Relaxed structures from a DFT study of one Pb atom on free-standing pristine monolayer GaS

They can include metastable forms and reference structures, such as a clean host or a free molecule. Learned potentials proposed many of the starting structures, and made any amorphous part.

A slab (Ga32PbS32), relaxed in r2SCAN+rVV10:
65
Lattice="14.3082 0 0 -7.1541 12.3913 0 0 0 19" pbc="T T F"
S 1.785 1.072 5.864
S 5.363 1.064 5.875
S 8.941 1.064 5.876
S 12.518 1.072 5.865
S -0.003 4.16 5.883
S 3.573 4.163 5.873
S 7.152 4.162 5.876
S 10.731 4.163 5.874
S -1.792 7.26 5.883
S 1.787 7.26 5.883
S 5.357 7.257 5.865
S 8.947 7.257 5.865
S -3.573 10.353 5.864
S -0.002 10.355 5.873
S 3.569 10.354 5.865
S 7.152 10.358 5.892
Ga 3.574 2.099 6.947
Ga 7.151 2.097 6.948
Ga 10.73 2.098 6.947
Ga 5.361 5.195 6.947
Ga 8.942 5.195 6.947
Ga 7.152 8.276 6.934
Ga -5.353 11.399 6.933
Ga -1.79 11.389 6.947
Ga 1.785 11.389 6.947
Ga 5.349 11.399 6.934
Ga -0.002 2.093 6.952
Ga -1.792 5.194 6.953
Ga 1.787 5.194 6.952
Ga -3.583 8.295 6.952
Ga -0.003 8.294 6.952
Ga 3.578 8.294 6.951
Ga -0.002 2.089 9.394
Ga 3.572 2.096 9.387
Ga 7.151 2.096 9.385
Ga 10.731 2.096 9.388
Ga -1.792 5.194 9.39
Ga 1.787 5.193 9.39
Ga 5.362 5.197 9.388
Ga 8.941 5.197 9.388
Ga 7.152 8.239 9.37
Ga -3.586 8.297 9.394
Ga -0.003 8.294 9.39
Ga 3.581 8.296 9.393
Ga -5.321 11.418 9.369
Ga -1.793 11.388 9.387
Ga 1.787 11.388 9.387
Ga 5.316 11.417 9.37
S 7.153 10.358 10.386
S 1.788 1.064 10.478
S 5.363 1.064 10.457
S 8.94 1.064 10.457
S 12.515 1.064 10.477
S -0.003 4.159 10.461
S 3.576 4.161 10.462
S 7.151 4.162 10.457
S 10.727 4.161 10.462
S -1.794 7.261 10.461
S 1.788 7.261 10.461
S 5.364 7.258 10.476
S 8.939 7.258 10.477
S -3.579 10.36 10.477
S -0.003 10.359 10.462
S 3.573 10.359 10.476
Pb 7.207 10.388 13.136

A slab (Ga32PbS32), relaxed in r2SCAN+rVV10:
65
Lattice="14.3082 0 0 -7.1541 12.3913 0 0 0 19" pbc="T T F"
S 1.819 1.046 5.871
S 5.39 1.048 5.881
S 8.961 1.048 5.875
S 12.545 1.049 5.901
S 3.599 4.149 5.881
S 7.177 4.148 5.885
S 0.021 4.156 5.873
S 10.754 4.153 5.875
S -1.767 7.245 5.89
S 1.808 7.248 5.881
S 5.387 7.247 5.882
S 8.968 7.245 5.881
S -3.557 10.345 5.893
S 0.023 10.345 5.89
S 3.593 10.341 5.872
S 7.185 10.34 5.871
Ga 0.04 2.091 6.941
Ga 10.744 2.089 6.944
Ga 5.39 11.357 6.94
Ga 3.602 2.083 6.954
Ga 7.176 2.081 6.956
Ga -1.766 5.178 6.958
Ga 1.81 5.183 6.954
Ga 5.386 5.182 6.955
Ga 8.966 5.182 6.956
Ga -3.557 8.278 6.961
Ga 0.023 8.278 6.96
Ga 3.597 8.279 6.955
Ga 7.178 8.277 6.954
Ga -5.348 11.379 6.962
Ga -1.767 11.379 6.961
Ga 1.814 11.378 6.958
Ga 0.069 2.111 9.377
Ga 3.593 2.082 9.394
Ga 7.173 2.083 9.396
Ga 10.707 2.11 9.381
Ga -1.766 5.176 9.4
Ga 1.807 5.183 9.395
Ga 5.385 5.183 9.392
Ga 8.963 5.183 9.396
Ga -3.559 8.28 9.398
Ga 0.021 8.279 9.398
Ga 3.596 8.281 9.395
Ga 7.174 8.285 9.394
Ga 5.387 11.322 9.376
Ga -5.354 11.383 9.405
Ga -1.769 11.38 9.398
Ga 1.815 11.379 9.4
S 12.546 1.048 10.394
S 1.808 1.054 10.49
S 5.384 1.054 10.47
S 8.96 1.052 10.482
S 0.023 4.15 10.483
S 3.597 4.149 10.465
S 7.173 4.15 10.466
S 10.749 4.152 10.481
S -1.769 7.245 10.469
S 1.81 7.246 10.469
S 5.386 7.247 10.464
S 8.96 7.248 10.469
S -3.56 10.347 10.47
S 0.022 10.347 10.469
S 3.599 10.343 10.483
S 7.171 10.345 10.49
Pb 12.827 0.882 13.129

A slab (Ga32PbS32), relaxed in r2SCAN+rVV10:
65
Lattice="14.3082 0 0 -7.1541 12.3913 0 0 0 19" pbc="T T F"
S 1.788 1.034 5.895
S 5.371 1.031 5.87
S 8.942 1.032 5.877
S 12.513 1.03 5.867
S 0.002 4.14 5.868
S 3.578 4.138 5.87
S 7.155 4.132 5.88
S 10.733 4.133 5.877
S -1.785 7.232 5.877
S 1.79 7.229 5.885
S 5.364 7.23 5.877
S 8.944 7.23 5.878
S -3.569 10.325 5.868
S 0.001 10.329 5.886
S 3.58 10.329 5.887
S 7.147 10.324 5.867
Ga -0.015 2.075 6.936
Ga 3.589 2.073 6.939
Ga 10.73 2.066 6.95
Ga -1.787 5.167 6.949
Ga -3.574 8.262 6.95
Ga -5.366 11.343 6.936
Ga 7.156 2.066 6.951
Ga 1.789 5.162 6.954
Ga 5.366 5.166 6.951
Ga 8.945 5.165 6.95
Ga 0.001 8.262 6.956
Ga 3.58 8.262 6.956
Ga 7.154 8.262 6.95
Ga -1.791 11.362 6.954
Ga 1.79 11.362 6.956
Ga 5.37 11.363 6.956
Ga -0.045 2.094 9.372
Ga 3.624 2.094 9.376
Ga 7.157 2.067 9.392
Ga 10.737 2.066 9.39
Ga -1.785 5.166 9.39
Ga 1.789 5.159 9.395
Ga 5.367 5.166 9.391
Ga 8.946 5.166 9.388
Ga -3.574 8.265 9.39
Ga 0.001 8.263 9.394
Ga 3.581 8.263 9.393
Ga 7.156 8.268 9.391
Ga -5.364 11.307 9.372
Ga -1.793 11.363 9.396
Ga 1.791 11.363 9.394
Ga 5.375 11.366 9.399
S 1.787 1.033 10.391
S 5.371 1.036 10.478
S 8.946 1.037 10.465
S 12.523 1.038 10.483
S -0.001 4.133 10.478
S 3.581 4.135 10.478
S 7.157 4.134 10.462
S 10.733 4.133 10.46
S -1.788 7.23 10.465
S 1.791 7.228 10.464
S 5.37 7.231 10.465
S 8.945 7.23 10.46
S -3.576 10.326 10.478
S 0 10.33 10.465
S 3.582 10.33 10.465
S 7.159 10.328 10.483
Pb 1.585 0.916 13.133

A slab (Ga32PbS32), relaxed in r2SCAN+rVV10:
65
Lattice="14.3082 0 0 -7.1541 12.3913 0 0 0 19" pbc="T T F"
S 5.364 1.031 6.402
S 8.943 1.031 6.403
S 1.772 1.081 6.362
S 12.534 1.081 6.362
S 7.154 4.123 6.391
S -0.001 4.213 6.405
S 3.576 4.176 6.391
S 10.73 4.175 6.393
S -1.809 7.278 6.431
S 1.806 7.278 6.43
S -3.6 10.339 6.442
S 3.598 10.338 6.442
S 7.153 10.266 6.436
S -0.001 10.353 6.467
S 5.446 7.283 6.662
S 8.86 7.283 6.663
Ga -0.001 2.136 7.437
Ga 3.574 2.093 7.43
Ga 10.733 2.093 7.432
Ga -5.407 11.403 7.439
Ga 5.405 11.403 7.44
Ga 7.153 2.064 7.477
Ga 5.382 5.126 7.514
Ga 8.924 5.127 7.516
Ga -1.804 5.214 7.494
Ga 1.802 5.214 7.493
Ga -0.001 8.277 7.516
Ga -1.816 11.372 7.513
Ga 1.814 11.372 7.513
Ga -3.571 8.294 7.566
Ga 3.568 8.293 7.566
Ga 7.153 8.391 7.866
Ga 7.154 2.027 9.922
Ga 3.602 2.089 9.864
Ga 10.706 2.088 9.867
Ga -0.001 2.196 9.875
Ga 5.359 5.053 9.928
Ga 8.947 5.054 9.93
Ga -1.813 5.225 9.939
Ga 1.811 5.225 9.938
Ga -5.722 11.422 9.863
Ga 5.719 11.421 9.864
Ga -3.609 8.279 9.989
Ga -0.002 8.281 9.954
Ga 3.605 8.278 9.988
Ga -1.887 11.352 9.95
Ga 1.885 11.352 9.951
Ga 7.151 8.266 10.455
S 1.779 1.115 10.918
S 12.529 1.112 10.921
S 5.335 1.032 10.993
S 8.971 1.031 10.994
S 3.544 4.092 11.007
S 7.153 4.06 11.034
S 10.762 4.092 11.008
S -0.001 4.214 10.996
S 5.254 7.043 11.041
S 9.05 7.046 11.042
S -1.79 7.277 11.047
S 1.787 7.277 11.046
S -3.81 10.392 10.961
S -0.001 10.36 10.986
S 3.807 10.391 10.961
S 7.143 9.135 12.569
Pb 7.16 11.608 12.638

A slab (Ga32PbS32), relaxed in r2SCAN+rVV10:
65
Lattice="14.3082 0 0 -7.1541 12.3913 0 0 0 19" pbc="T T F"
S 1.79 1.267 6.995
S -3.547 10.274 7.132
S 8.941 1.025 7.21
S 12.502 1.003 7.212
S 5.378 1.077 7.218
S 10.709 4.119 7.23
S -0.035 4.177 7.224
S 3.557 4.201 7.177
S -1.822 7.219 7.202
S 5.277 7.191 7.202
S 7.033 10.231 7.16
S -0.004 10.308 7.153
S 7.118 4.147 7.252
S 1.738 7.237 7.263
S 8.874 7.205 7.327
S 3.54 10.303 7.261
Ga -5.408 11.515 7.752
Ga -0.03 2.095 8.239
Ga 10.721 2.049 8.297
Ga 3.619 2.141 8.301
Ga 7.175 2.075 8.299
Ga 8.923 5.115 8.341
Ga -1.826 5.178 8.309
Ga 1.777 5.169 8.313
Ga 5.31 5.164 8.326
Ga -3.596 8.22 8.327
Ga 3.536 8.238 8.335
Ga -0.061 8.285 8.296
Ga 1.732 11.347 8.288
Ga 5.327 11.341 8.318
Ga -1.788 11.382 8.251
Ga 7.023 8.15 8.38
Ga 2.961 0.004 9.86
Pb -5.651 10.082 10.079
Ga 0.034 2.03 10.674
Ga 10.746 2.032 10.737
Ga 7.183 2.079 10.732
Ga -1.804 5.133 10.75
Ga -0.067 8.287 10.748
Ga 1.721 11.347 10.729
Ga -1.756 11.381 10.679
Ga 3.62 2.343 10.797
Ga 8.928 5.109 10.77
Ga 1.753 5.179 10.763
Ga 5.299 5.152 10.787
Ga -3.506 8.161 10.786
Ga 3.503 8.234 10.784
Ga 5.318 11.296 10.771
Ga 6.879 8.053 10.896
S 1.861 1.064 11.673
S 8.949 1.019 11.809
S 12.557 1.002 11.773
S 5.373 1.087 11.756
S -0.018 4.082 11.783
S 7.119 4.122 11.833
S 10.73 4.087 11.831
S 1.692 7.241 11.825
S 8.894 7.173 11.806
S -3.533 10.308 11.755
S 3.485 10.319 11.807
S -1.767 7.161 11.893
S -0.032 10.333 11.853
S 3.526 4.274 11.985
S 5.156 7.106 12.005
S 6.885 10.146 11.993

A slab (Ga32PbS32), relaxed in r2SCAN+rVV10:
65
Lattice="14.3082 0 0 -7.1541 12.3913 0 0 0 19" pbc="T T F"
S -3.157 10.182 6.782
S 7.591 10.259 6.776
S 1.813 1.206 6.943
S 3.629 4.202 7.131
S 0.128 10.275 7.145
S 5.415 1.029 7.156
S 0.007 4.069 7.236
S 7.177 4.137 7.19
S 10.745 4.092 7.22
S -1.69 7.135 7.175
S 9.002 7.156 7.2
S 8.966 1.005 7.317
S 1.865 7.224 7.275
S 5.393 7.315 7.334
S 12.447 0.902 7.423
S 3.63 10.344 7.387
Ga -4.895 11.413 7.573
Ga -3.472 8.266 8.114
Ga 7.286 8.383 8.104
Ga 3.604 2.103 8.158
Ga -1.673 11.313 8.17
Ga 0.004 1.98 8.275
Ga 7.158 2.078 8.284
Ga -1.774 5.107 8.3
Ga 1.823 5.125 8.268
Ga 8.971 5.118 8.297
Ga 5.401 5.17 8.276
Ga 0.043 8.246 8.279
Ga 10.718 2.092 8.4
Ga 3.584 8.3 8.444
Ga 1.766 11.314 8.384
Ga 4.653 11.645 8.976
Pb 7.153 10.879 9.5
Ga -4.655 11.646 10.024
Ga 3.587 2.092 10.601
Ga -3.587 8.299 10.557
Ga -1.769 11.314 10.617
Ga -0.008 1.98 10.726
Ga 7.146 2.078 10.717
Ga -1.826 5.125 10.733
Ga 1.771 5.107 10.701
Ga 5.334 5.118 10.704
Ga 8.904 5.17 10.725
Ga -0.046 8.246 10.722
Ga 10.701 2.103 10.844
Ga 1.67 11.313 10.831
Ga 3.469 8.266 10.887
Ga 7.02 8.383 10.896
Ga 4.892 11.413 11.428
S 1.858 0.901 11.578
S -3.633 10.343 11.613
S 5.339 1.004 11.684
S -1.868 7.224 11.726
S 8.912 7.315 11.667
S 8.89 1.029 11.845
S -0.011 4.069 11.765
S 3.56 4.092 11.781
S 7.128 4.137 11.811
S 1.687 7.135 11.826
S 5.304 7.156 11.801
S 10.676 4.202 11.87
S -0.131 10.275 11.856
S 12.491 1.206 12.058
S 3.154 10.182 12.219
S 6.714 10.259 12.224

A slab (Ga32PbS32), relaxed in r2SCAN+rVV10:
65
Lattice="14.3082 0 0 -7.1541 12.3913 0 0 0 19" pbc="T T F"
S 7.677 10.025 6.538
S 8.808 1.114 6.6
S 12.691 1.13 6.596
S 3.579 10.122 6.583
S 3.615 4.108 7.042
S 9.115 7.047 7.032
S -3.333 10.267 7.035
S 1.819 1.017 7.105
S -1.677 7.164 7.105
S 5.395 7.209 7.106
S 5.433 1.024 7.179
S 10.795 4.009 7.238
S 0.061 4.103 7.153
S 7.194 4.076 7.178
S 1.841 7.188 7.155
S 0.136 10.33 7.23
Ga 10.771 1.75 7.709
Ga 2.084 11.479 7.692
Ga 7.342 8.219 7.936
Ga -5.237 11.218 7.936
Pb 5.646 11.191 7.936
Ga -0.071 1.992 8.112
Ga -3.476 8.202 8.123
Ga 3.604 8.36 8.109
Ga 7.301 1.98 8.207
Ga 3.607 2.069 8.159
Ga -1.718 5.118 8.225
Ga 1.868 5.116 8.191
Ga 5.376 5.134 8.159
Ga 8.997 5.081 8.228
Ga 0.073 8.225 8.226
Ga -1.688 11.352 8.228
Ga 10.496 0.119 9.561
Ga 7.159 8.301 10.391
Ga -5.399 11.335 10.39
Ga -0.143 2.004 10.631
Ga 3.566 2.098 10.578
Ga 1.827 5.139 10.612
Ga -1.768 5.156 10.647
Ga 5.331 5.155 10.578
Ga 8.918 5.177 10.634
Ga 0.016 8.248 10.649
Ga -3.563 8.252 10.564
Ga 3.558 8.418 10.631
Ga -1.811 11.371 10.636
Ga 7.242 2.015 10.757
Ga 5.048 11.539 11.083
Ga 10.607 1.898 11.302
Ga 1.869 11.548 11.315
S 7.061 10.379 11.447
S 1.756 0.982 11.517
S 5.393 7.282 11.515
S 8.903 7.29 11.604
S -3.651 10.33 11.602
S 5.322 1.047 11.678
S 0.027 4.102 11.66
S 3.586 4.125 11.725
S 7.119 4.161 11.678
S 10.714 4.164 11.729
S -1.795 7.231 11.71
S 1.827 7.218 11.657
S -0.041 10.322 11.738
S 12.633 1.164 12.23
S 3.521 10.158 12.238
S 8.672 1.192 12.462

A slab (Ga32PbS32), relaxed in r2SCAN+rVV10:
65
Lattice="14.3082 0 0 -7.1541 12.3913 0 0 0 19" pbc="T T F"
S 3.577 10.327 6.05
S 1.646 7.136 7.046
S -0.151 10.251 7.046
S 5.364 1.051 7.327
S 3.591 4.122 7.327
S -1.856 7.191 7.328
S 8.981 1.006 7.375
S 12.516 1.01 7.393
S -0.008 4.067 7.431
S 7.148 4.128 7.363
S 10.719 4.072 7.403
S 8.885 7.248 7.404
S 5.361 7.277 7.373
S 7.133 10.336 7.393
S -3.636 10.353 7.431
S 1.768 1.022 7.466
Ga 3.402 8.522 7.583
Ga 1.926 11.078 7.584
Ga 4.984 11.139 7.889
Ga -0.01 8.256 8.271
Ga 7.161 2.037 8.42
Ga 3.591 2.074 8.449
Ga -1.809 5.145 8.437
Ga 1.811 5.197 8.357
Ga 5.344 5.186 8.419
Ga 8.937 5.161 8.431
Ga -3.603 8.254 8.437
Ga -1.749 11.363 8.358
Ga 10.766 2.006 8.524
Ga 7.119 8.323 8.524
Ga -0.025 2.012 8.561
Ga -5.425 11.366 8.561
Ga 3.255 10.141 9.444
Ga 0.099 8.318 10.741
Ga 1.895 5.273 10.794
Ga -1.641 11.398 10.795
Ga 3.624 2.093 10.885
Ga 7.212 2.07 10.854
Ga -1.744 5.214 10.862
Ga 5.397 5.213 10.853
Ga 8.983 5.187 10.853
Ga -3.512 8.276 10.862
Ga 10.842 2.134 10.985
Ga 0.023 2.151 11.013
Ga 7.268 8.324 10.985
Ga -5.281 11.338 11.013
Pb 5.503 11.439 11.193
Ga 3.64 8.627 11.388
Ga 2.136 11.232 11.388
S 5.43 1.043 11.92
S 7.185 4.15 11.915
S 3.617 4.183 11.92
S 0.12 4.283 11.904
S -1.678 7.293 11.871
S 1.828 7.303 11.922
S 0.084 10.324 11.922
S -3.386 10.356 11.904
S 1.856 1.072 11.997
S 9.012 1.067 11.97
S 10.76 4.226 11.962
S 9.04 7.207 11.961
S 5.429 7.273 11.971
S 12.585 1.459 12.351
S 7.555 10.171 12.35
S 3.677 10.385 12.95

A slab (Ga32PbS32), relaxed in r2SCAN+rVV10:
65
Lattice="14.3082 0 0 -7.1541 12.3913 0 0 0 19" pbc="T T F"
S 3.885 9.949 6.373
S 1.694 7.146 7.51
S 5.554 7.07 7.541
S 7.386 10.27 7.461
S 12.527 1.024 7.639
S 3.613 4.085 7.626
S 0.006 4.066 7.704
S 7.216 4.07 7.664
S -1.758 7.219 7.689
S 9.038 7.18 7.667
S -3.547 10.336 7.74
S -0.029 10.375 7.656
S 1.794 1.025 7.791
S 5.404 1.03 7.792
S 8.964 1.016 7.768
S 10.778 4.048 7.786
Ga 5.274 11.079 7.79
Ga 3.644 8.262 7.856
Ga 1.828 5.122 8.682
Ga 5.418 5.079 8.709
Ga 0.026 8.317 8.708
Ga 7.238 8.274 8.654
Ga -0.018 2.024 8.85
Ga 3.603 2.074 8.807
Ga 7.21 2.073 8.848
Ga 8.971 5.129 8.762
Ga -1.746 5.155 8.778
Ga -3.532 8.255 8.774
Ga -5.343 11.337 8.822
Ga -1.773 11.345 8.839
Ga 10.764 1.965 8.881
Ga 1.514 11.461 8.97
Ga 3.575 10.338 9.33
Ga 3.631 8.367 10.892
Pb 5.763 11.722 10.872
Ga 1.858 5.213 11.108
Ga 5.385 5.168 11.132
Ga 7.244 8.335 11.107
Ga 3.593 2.101 11.237
Ga -1.745 5.224 11.205
Ga 8.949 5.199 11.187
Ga -3.534 8.286 11.213
Ga 0.025 8.366 11.156
Ga -0.018 2.203 11.334
Ga 7.188 2.156 11.294
Ga -5.304 11.322 11.288
Ga -1.759 11.361 11.282
Ga 10.782 2.112 11.37
Ga 1.491 11.619 11.382
S 3.547 10.502 11.939
S 1.919 7.345 12.038
S 5.35 7.329 12.015
S 8.961 7.25 12.232
S 1.798 1.057 12.286
S 5.382 1.071 12.309
S 3.602 4.197 12.26
S 7.144 4.244 12.314
S 10.747 4.243 12.277
S 0.098 4.296 12.291
S -1.718 7.28 12.259
S -3.53 10.325 12.348
S 7.318 10.219 12.425
S 8.935 1.228 12.521
S -0.063 10.294 12.471
S 12.562 1.384 12.627

A slab (Ga32PbS32), relaxed in r2SCAN+rVV10:
65
Lattice="14.3082 0 0 -7.1541 12.3913 0 0 0 19" pbc="T T F"
S 12.481 1.397 6.606
S 3.292 10.188 6.758
S 0.018 4.198 7.147
S 7.185 10.304 7.099
S 5.363 1.042 7.183
S 8.943 1.023 7.227
S 3.585 4.149 7.194
S 7.142 4.155 7.193
S 10.705 4.223 7.185
S -1.799 7.257 7.178
S -3.553 10.321 7.2
S -0.03 10.337 7.243
S 1.787 1.01 7.317
S 1.8 7.242 7.265
S 5.379 7.281 7.338
S 8.904 7.288 7.306
Ga 5.008 11.576 7.279
Ga 10.811 2.102 8.121
Ga -0.098 2.075 8.174
Ga -1.768 5.201 8.248
Ga 1.828 11.309 8.235
Ga 3.604 2.094 8.287
Ga 7.136 2.086 8.262
Ga 1.79 5.154 8.284
Ga 5.36 5.158 8.307
Ga 8.916 5.191 8.292
Ga -3.555 8.282 8.311
Ga -0.027 8.259 8.287
Ga 3.564 8.374 8.28
Ga -5.357 11.299 8.333
Ga -1.812 11.382 8.29
Ga 7.143 8.369 8.399
Pb 6.146 11.814 9.498
Ga 10.821 2.003 10.605
Ga -0.048 2.107 10.672
Ga 3.615 2.075 10.718
Ga 7.147 2.065 10.696
Ga 1.796 5.132 10.713
Ga 5.373 5.138 10.74
Ga 8.952 5.129 10.71
Ga -1.759 5.174 10.691
Ga -0.016 8.241 10.717
Ga 1.879 11.293 10.721
Ga -1.793 11.367 10.72
Ga -3.533 8.261 10.754
Ga 3.555 8.323 10.766
Ga -5.404 11.268 10.831
Ga 7.225 8.312 10.883
S 1.767 1.043 11.686
S 8.994 1.019 11.663
S 10.763 4.07 11.695
S 0.019 10.33 11.74
Ga 5.376 10.949 11.72
S 5.386 1.032 11.81
S 3.583 4.124 11.821
S 7.169 4.11 11.81
S 0.006 4.158 11.806
S -1.769 7.206 11.826
S 1.784 7.199 11.758
S 5.357 7.234 11.776
S 9.01 7.161 11.819
S 12.516 1.075 11.908
S -3.508 10.309 11.856
S 3.318 10.151 12.241
S 7.448 10.113 12.394

A slab (Ga32PbS32), relaxed in r2SCAN+rVV10:
65
Lattice="14.3082 0 0 -7.1541 12.3913 0 0 0 19" pbc="T T F"
S 13.047 1.176 6.483
S 10.775 4.601 6.993
Ga 11.494 2.536 7.516
S -1.755 7.327 7.549
S 3.451 10.242 7.506
S 1.94 0.975 7.602
S 7.191 4.036 7.637
S 3.645 4.106 7.562
S 0.05 4.164 7.556
S 1.827 7.226 7.625
S -3.616 10.331 7.624
S 5.46 1.002 7.657
S 5.389 7.227 7.684
S 8.874 7.306 7.671
S -0.024 10.294 7.662
S 7.017 10.449 7.743
S 9.023 0.935 7.802
Ga 5.098 11.853 8.031
Ga 0.015 1.97 8.393
Ga 9.019 5.133 8.543
Ga -1.809 5.248 8.512
Ga 1.868 5.15 8.642
Ga 3.673 2.063 8.687
Ga 5.407 5.126 8.693
Ga 0.024 8.236 8.703
Ga -3.574 8.278 8.678
Ga 3.6 8.269 8.739
Ga -1.81 11.329 8.719
Ga 7.23 1.995 8.801
Ga 7.091 8.338 8.799
Ga 1.766 11.236 8.786
Ga -5.389 11.345 8.755
Ga 10.906 1.184 9.316
Ga -0.11 1.904 10.939
Ga -1.853 5.042 10.963
Ga 9.016 5.013 11.008
Pb 5.39 11.114 11.017
Ga 3.598 2.019 11.109
Ga 1.827 5.076 11.057
Ga 5.376 5.104 11.13
Ga -3.549 8.193 11.108
Ga -0.012 8.153 11.129
Ga 7.175 1.952 11.241
Ga 3.527 8.202 11.211
Ga 7.212 8.207 11.241
Ga -5.34 11.229 11.206
Ga -1.798 11.285 11.152
Ga 1.752 11.241 11.281
Ga 10.683 1.809 11.571
S -0.03 4.005 11.935
S 1.747 1.002 12.066
S -1.798 7.066 12.128
S 9.007 7.053 12.12
S 5.327 0.96 12.241
S 10.747 4.035 12.191
S 3.584 4.069 12.202
S 7.205 4.087 12.154
S 1.753 7.083 12.202
S 5.365 7.159 12.22
S -3.531 10.229 12.242
S -0.075 10.191 12.243
S 12.66 0.983 12.446
S 8.799 0.854 12.517
S 3.39 10.135 12.478
S 7.405 10.123 12.5

A slab (Ga32PbS32), relaxed in r2SCAN+rVV10:
65
Lattice="14.3082 0 0 -7.1541 12.3913 0 0 0 19" pbc="T T F"
S 3.714 9.799 6.485
S -0.384 10.055 6.994
S 12.529 1.184 7.501
S -1.858 7.15 7.548
Ga 1.762 10.466 7.521
S 5.465 1.047 7.636
S 0.021 4.097 7.623
S 3.631 4.084 7.561
S 5.491 7.126 7.602
S 1.784 7.168 7.556
S 8.918 7.259 7.623
S 1.801 1.012 7.682
S 7.227 4.064 7.655
S 10.746 4.166 7.658
S -3.679 10.347 7.67
S 6.979 10.383 7.743
S 9.066 1.009 7.799
Ga 4.805 11.344 8.029
Ga 3.666 8.296 8.395
Ga -0.083 8.236 8.511
Ga -1.725 11.308 8.543
Ga 1.839 5.101 8.64
Ga 0.003 2.041 8.736
Ga 3.628 2.048 8.692
Ga 5.415 5.08 8.686
Ga -1.756 5.153 8.7
Ga 8.957 5.195 8.717
Ga -3.591 8.249 8.677
Ga 7.253 2.032 8.798
Ga 10.825 2.145 8.782
Ga 7.154 8.287 8.755
Ga -5.464 11.374 8.799
Ga 2.644 11.649 9.319
Ga 3.661 8.435 10.941
Ga 0.072 8.377 10.963
Ga -1.622 11.369 11.008
Pb 5.589 11.455 11.023
Ga 3.633 2.085 11.129
Ga -1.702 5.225 11.126
Ga 1.883 5.172 11.055
Ga 5.415 5.166 11.108
Ga 9.001 5.207 11.149
Ga -3.504 8.269 11.107
Ga 0.025 2.137 11.209
Ga 7.262 2.102 11.238
Ga 7.28 8.302 11.207
Ga -5.29 11.334 11.241
Ga 10.815 2.153 11.278
Ga 1.986 11.526 11.572
S 1.881 7.315 11.936
S -1.654 7.315 12.126
S 5.372 7.278 12.066
S -3.393 10.357 12.12
S 5.428 1.009 12.153
S 1.847 1.067 12.219
S 0.107 4.232 12.199
S 3.633 4.154 12.201
S 7.198 4.198 12.238
S 10.81 4.261 12.24
S 9.05 7.234 12.241
S 0.09 10.359 12.192
S 9.025 1.244 12.515
S 12.591 1.29 12.477
S 3.688 10.226 12.451
S 7.458 10.207 12.503

A slab (Ga32PbS32), relaxed in r2SCAN+rVV10:
65
Lattice="14.3082 0 0 -7.1541 12.3913 0 0 0 19" pbc="T T F"
S 7.62 10.056 5.891
S 9.179 7.039 7.416
S -3.296 10.215 7.416
Ga 7.377 8.464 7.456
Ga -5.432 11.063 7.456
S 1.758 0.992 7.681
S 5.385 7.273 7.681
S 5.403 1.018 7.759
S 0.038 4.037 7.839
S 3.61 4.111 7.8
S 7.185 4.104 7.759
S 10.775 4.05 7.844
S -1.681 7.165 7.791
S 1.888 7.24 7.839
S 0.09 10.327 7.844
S 8.99 1.005 7.896
S 12.525 0.89 8.019
S 3.703 10.391 8.019
Ga -3.56 8.25 8.677
Ga 3.575 1.983 8.801
Ga 5.435 5.204 8.801
Ga 8.969 5.174 8.798
Ga -1.786 11.329 8.798
Ga 7.173 2.054 8.875
Ga -1.743 5.112 8.878
Ga 1.816 5.147 8.862
Ga 0.066 8.246 8.878
Ga 0.011 1.965 8.951
Ga 10.764 2.032 9.001
Ga 3.668 8.3 8.95
Ga 1.833 11.346 9.001
Ga 5.319 11.385 9.395
Pb 7.618 10.057 9.625
Ga 3.531 2.037 11.244
Ga 5.366 5.215 11.244
Ga 8.889 5.25 11.246
Ga -3.67 8.314 11.163
Ga -1.891 11.361 11.246
Ga 7.13 2.078 11.306
Ga -1.815 5.178 11.302
Ga 1.76 5.179 11.288
Ga -0.027 8.275 11.301
Ga -0.06 2.071 11.408
Ga 10.699 2.118 11.435
Ga 3.542 8.308 11.408
Ga 1.726 11.359 11.435
Ga 7.079 8.542 11.764
Ga -5.647 11.281 11.764
Ga 5.129 11.494 11.817
S 5.316 1.03 12.327
S 3.582 4.127 12.287
S 7.131 4.173 12.327
S -1.874 7.277 12.279
S 1.769 1.07 12.448
S -0.015 4.174 12.398
S 10.653 4.243 12.378
S 1.742 7.218 12.398
S 5.323 7.225 12.448
S 8.93 7.289 12.38
S -3.636 10.305 12.38
S -0.137 10.337 12.378
S 8.878 1.069 12.457
S 12.459 1.262 12.69
S 3.347 10.263 12.69
S 6.904 10.47 13.109

A slab (Ga32PbS32), relaxed in r2SCAN+rVV10:
65
Lattice="14.3082 0 0 -7.1541 12.3913 0 0 0 19" pbc="T T F"
S 7.138 9.742 6.281
Ga 7.152 7.823 7.157
S 5.133 6.968 7.612
S 9.17 6.97 7.612
S 3.541 4.049 7.909
S 10.764 4.05 7.909
S 7.153 4.059 7.859
S -1.774 7.21 7.907
S 1.77 7.21 7.907
S -0.001 10.317 7.907
S -3.495 10.375 7.855
S 3.493 10.375 7.855
S 1.783 1.008 7.982
S 5.35 1.014 7.993
S 8.955 1.014 7.993
S 12.522 1.008 7.983
S -0.002 4.064 7.979
Ga 5.353 5.069 8.922
Ga 8.952 5.07 8.921
Ga -3.589 8.309 8.888
Ga 3.587 8.308 8.887
Pb 7.152 10.087 8.95
Ga 7.153 2.039 9.022
Ga -1.795 5.141 8.987
Ga 1.792 5.141 8.987
Ga -0.001 8.262 8.983
Ga -1.749 11.327 9.036
Ga 1.746 11.327 9.036
Ga -0.001 2.002 9.101
Ga 3.547 2.048 9.062
Ga 10.759 2.049 9.061
Ga -4.998 11.483 9.212
Ga 4.994 11.484 9.213
Ga 7.152 8.459 11.164
Ga 5.386 5.202 11.35
Ga 8.919 5.202 11.35
Ga -3.602 8.323 11.347
Ga 3.599 8.322 11.347
Ga -1.805 5.19 11.415
Ga 1.802 5.19 11.416
Ga -0.002 8.297 11.418
Ga 3.572 2.124 11.502
Ga 7.153 2.085 11.452
Ga 10.733 2.124 11.501
Ga -1.783 11.348 11.484
Ga 1.78 11.348 11.483
Ga -0.001 2.086 11.558
Ga -5.189 11.55 11.615
Ga 5.186 11.55 11.616
S 5.446 7.322 12.298
S 8.859 7.322 12.298
S -1.825 7.268 12.436
S 1.823 7.268 12.436
S 7.153 10.491 12.393
S 5.37 1.05 12.527
S 8.936 1.049 12.527
S -0.002 4.206 12.513
S 3.622 4.227 12.503
S 7.153 4.185 12.464
S 10.683 4.227 12.503
S -3.52 10.284 12.618
S -0.001 10.322 12.563
S 3.517 10.284 12.618
S 1.82 1.192 12.719
S 12.485 1.192 12.719
